Relaxed point defects in LiCuSiS3 (C2221)

Each is one defect in a periodic cell, named by the atoms that it adds and removes. Nearby atoms may have rearranged, and its site needn't be the most stable one. Unless it was free, the lattice is the bulk crystal's, which may come from another functional.

P in place of one S atom (Cu8Li8PS23Si8, charge +1), relaxed in r2SCAN:
48
Lattice="7.3313 2.8142 5.3146 7.3313 2.8142 -5.3146 0 11.2569 0" pbc="T T T"
P 7.017 7.409 -4.486
S 7.303 12.833 -3.942
Li 8.262 5.556 -2.861
Cu 10.496 7.877 -2.906
Si 5.957 8.541 -2.748
Li 8.652 11.25 -2.659
Cu 10.939 14.092 -2.657
Si 5.982 2.744 -2.617
S 4.935 7.154 -1.551
S 12.238 15.557 -1.481
S 7.298 9.653 -1.378
S 4.827 12.773 -1.391
S 7.238 3.978 -1.319
S 2.509 4.396 -1.205
S 9.493 6.894 -1.214
S 9.716 12.775 -1.197
S 2.494 9.918 -1.004
S 12.877 10.303 -0.827
Si 1.391 5.771 -0.109
Li 13.211 8 -0.141
Si 8.578 8.416 -0.09
Cu 10.982 5.559 -0.027
Li 6.022 5.695 0.031
Li 5.861 11.167 0.05
Si 8.543 14.046 -0.012
Li 13.365 14.076 -0.019
Cu 3.687 2.916 0.098
Cu 3.833 8.363 0.068
Si 1.296 11.226 0.087
Cu 11.03 11.453 0.072
S 9.88 9.663 0.959
S 2.388 1.342 1.222
S 9.662 4.095 1.166
S 2.516 6.881 1.264
S 7.325 12.781 1.316
S 7.384 7.304 1.416
S 12.153 6.823 1.498
S 5.01 4.149 1.557
S 12.112 12.764 1.576
S 4.895 9.624 1.684
Li 9.101 11.452 2.415
Cu 10.998 8.483 2.589
Si 6.096 2.739 2.671
Li 8.729 5.637 2.704
Si 6.373 8.663 2.78
Cu 10.784 14.166 2.787
S 7.67 9.986 3.862
S 7.416 3.928 3.962

P in place of one S atom (Cu16Li16PS47Si16, charge -1), loosely relaxed in r2SCAN:
96
Lattice="-7.3313 -8.4427 -5.3146 0 11.2569 -5.3146 7.3313 -2.8142 -10.6292" pbc="T T T"
S -0.028 -1.243 -19.947
Si -1.271 -0.036 -18.624
S -0.012 -4.415 -17.283
S -0.049 1.175 -17.243
S 2.413 -1.315 -17.094
S 2.431 4.317 -17.123
Si 1.273 -5.626 -15.957
Cu 3.72 2.787 -15.966
Li 5.973 5.626 -15.952
Li -1.34 -2.808 -15.948
Si 1.258 -0.017 -15.945
Li -1.364 2.806 -15.942
S 2.407 -4.329 -14.783
S 2.393 1.303 -14.788
S -0.014 -6.822 -14.623
S -0.007 -1.219 -14.591
S 0.002 4.418 -14.642
S -2.442 -4.314 -14.461
S 4.894 4.094 -14.454
S -2.437 1.295 -14.441
Si -1.286 -5.617 -13.309
Cu 3.608 -5.639 -13.304
Cu -3.746 -2.81 -13.287
Li 1.35 -2.814 -13.284
Si -1.293 -0.007 -13.279
Cu 3.596 0.006 -13.296
Cu -3.759 2.796 -13.263
Li 1.306 2.801 -13.287
Si 6.051 2.806 -13.286
Cu 3.596 5.617 -13.294
Li 1.234 -8.437 -13.231
S -2.443 4.346 -12.158
S -2.422 -6.93 -12.144
S 4.898 -4.121 -12.149
S -2.431 -1.317 -12.118
S 4.92 1.489 -12.119
S 4.892 7.124 -12.132
S 0.002 -4.422 -11.977
S -0.037 1.211 -11.937
S 2.42 -1.293 -11.791
S -4.955 1.479 -11.81
S 2.41 4.31 -11.804
Si 1.284 -5.637 -10.651
Cu -3.616 -5.63 -10.646
Li -1.321 -2.814 -10.638
Cu 3.726 -2.815 -10.644
Cu -3.629 0.021 -10.646
Si 1.265 0.004 -10.629
Li 6.054 -0.048 -10.639
Li -1.467 2.836 -10.603
Cu 3.717 2.804 -10.644
Si -5.987 2.862 -10.572
Si 1.261 5.613 -10.64
Cu 3.715 8.432 -10.634
S -4.908 -7.142 -9.476
S 2.42 -4.331 -9.485
S -4.92 -1.508 -9.479
S 2.412 1.304 -9.468
S 2.397 6.923 -9.478
P -4.905 4.222 -9.395
S 0.01 -1.22 -9.298
S -0.016 4.409 -9.314
S -2.422 -4.314 -9.162
S 4.912 -1.52 -9.137
S -2.453 1.28 -9.099
S -2.388 6.947 -9.144
Si -1.287 -5.63 -8.002
Cu -3.733 -2.801 -7.991
Li 1.357 -2.823 -7.975
Li -6.007 0.021 -7.991
Si -1.285 -0.015 -7.97
Cu 3.606 -0.008 -7.981
Cu -3.808 2.846 -8.011
Li 1.319 2.814 -7.979
Si -1.286 5.623 -7.971
Li 1.309 8.437 -7.984
Li -5.98 -5.658 -7.929
S -2.418 -1.328 -6.808
S -2.392 4.298 -6.803
S 0.004 -4.433 -6.67
S -0.001 1.199 -6.652
S -0.006 6.828 -6.642
S -4.893 -4.089 -6.488
S 2.426 -1.303 -6.479
S 2.406 4.323 -6.482
Cu -3.651 -5.656 -5.293
Li -1.314 -2.829 -5.329
Cu -3.623 -0.021 -5.324
Si 1.273 -0.002 -5.315
Li -1.324 2.8 -5.302
Si 1.265 5.625 -5.31
S -0.011 -1.21 -4.009
S 0.009 4.409 -3.969
S -2.45 1.299 -3.84
Si -1.286 0.012 -2.671
S -0.009 1.179 -1.365

P in place of one S atom (Cu16Li16PS47Si16, atomic moments summing to 0.7 μB), relaxed in r2SCAN:
96
Lattice="-7.3313 -8.4427 -5.3146 0 11.2569 -5.3146 7.3313 -2.8142 -10.6292" pbc="T T T"
S -0.029 -1.232 -19.956
Si -1.282 -0.015 -18.631
S -0.018 -4.41 -17.279
S 0 1.199 -17.303
S 2.422 -1.324 -17.093
S 2.424 4.334 -17.091
Si 1.258 -5.616 -15.95
Si 1.269 0.002 -15.955
Li -1.335 2.805 -15.966
Cu 3.725 2.8 -15.958
Li 5.966 5.617 -15.961
Li -1.356 -2.81 -15.949
S 2.4 -4.325 -14.778
S 2.405 1.309 -14.793
S -0.008 -6.836 -14.625
S -0.005 -1.206 -14.628
S -0.023 4.419 -14.614
S -2.434 -4.326 -14.458
S -2.422 1.305 -14.465
S 4.895 4.11 -14.453
Li 1.34 -8.39 -13.265
Si -1.286 -5.628 -13.298
Cu 3.591 -5.627 -13.288
Cu -3.742 -2.814 -13.299
Li 1.326 -2.808 -13.287
Si -1.281 0.004 -13.298
Cu 3.593 0.004 -13.296
Cu -3.743 2.802 -13.307
Li 1.323 2.811 -13.291
Si 6.045 2.813 -13.291
Cu 3.593 5.63 -13.293
S -2.426 -6.937 -12.137
S 4.891 -4.116 -12.136
S -2.422 -1.313 -12.145
S 4.909 1.501 -12.13
S -2.484 4.349 -12.131
S 4.9 7.139 -12.135
S -0.01 -4.421 -11.966
S -0.025 1.218 -11.958
S 2.409 -1.293 -11.799
S -4.915 1.489 -11.829
S 2.412 4.322 -11.802
Cu -3.615 -0.001 -10.663
Cu -3.622 -5.631 -10.649
Si 1.263 -5.624 -10.626
Li -1.338 -2.812 -10.641
Cu 3.707 -2.81 -10.64
Si 1.262 0.005 -10.635
Li 6.009 -0.021 -10.647
Si -6.053 2.802 -10.64
Li -1.42 2.817 -10.626
Cu 3.715 2.81 -10.643
Si 1.258 5.619 -10.641
Cu 3.712 8.441 -10.641
S -4.926 -7.137 -9.482
S 2.402 -4.317 -9.469
S -4.925 -1.497 -9.484
S 2.408 1.306 -9.475
P -4.817 4.111 -9.454
S 2.403 6.926 -9.485
S -0.004 -1.214 -9.305
S -0.023 4.41 -9.316
S -2.436 -4.318 -9.156
S 4.903 -1.511 -9.147
S -2.451 1.273 -9.123
S -2.41 6.953 -9.126
Li -6.003 -5.641 -7.963
Si -1.302 -5.618 -7.983
Cu -3.731 -2.793 -8.001
Li 1.329 -2.814 -7.97
Li -6.01 0.01 -7.986
Si -1.279 -0.018 -7.966
Cu 3.598 0 -7.984
Cu -3.809 2.797 -8.021
Li 1.321 2.815 -7.983
Si -1.282 5.624 -7.973
Li 1.319 8.433 -7.995
S -2.419 -1.327 -6.808
S -2.399 4.309 -6.806
S -0.019 -4.424 -6.654
S -0.011 1.204 -6.651
S -0.006 6.833 -6.652
S -4.919 -4.079 -6.507
S 2.419 -1.302 -6.487
S 2.409 4.325 -6.49
Cu -3.695 -5.62 -5.288
Li -1.323 -2.815 -5.313
Cu -3.612 -0.027 -5.316
Si 1.267 -0.006 -5.323
Li -1.328 2.809 -5.305
Si 1.268 5.629 -5.32
S -0.012 -1.205 -3.997
S 0.002 4.422 -3.983
S -2.445 1.302 -3.84
Si -1.299 0.006 -2.671
S -0.018 1.181 -1.358
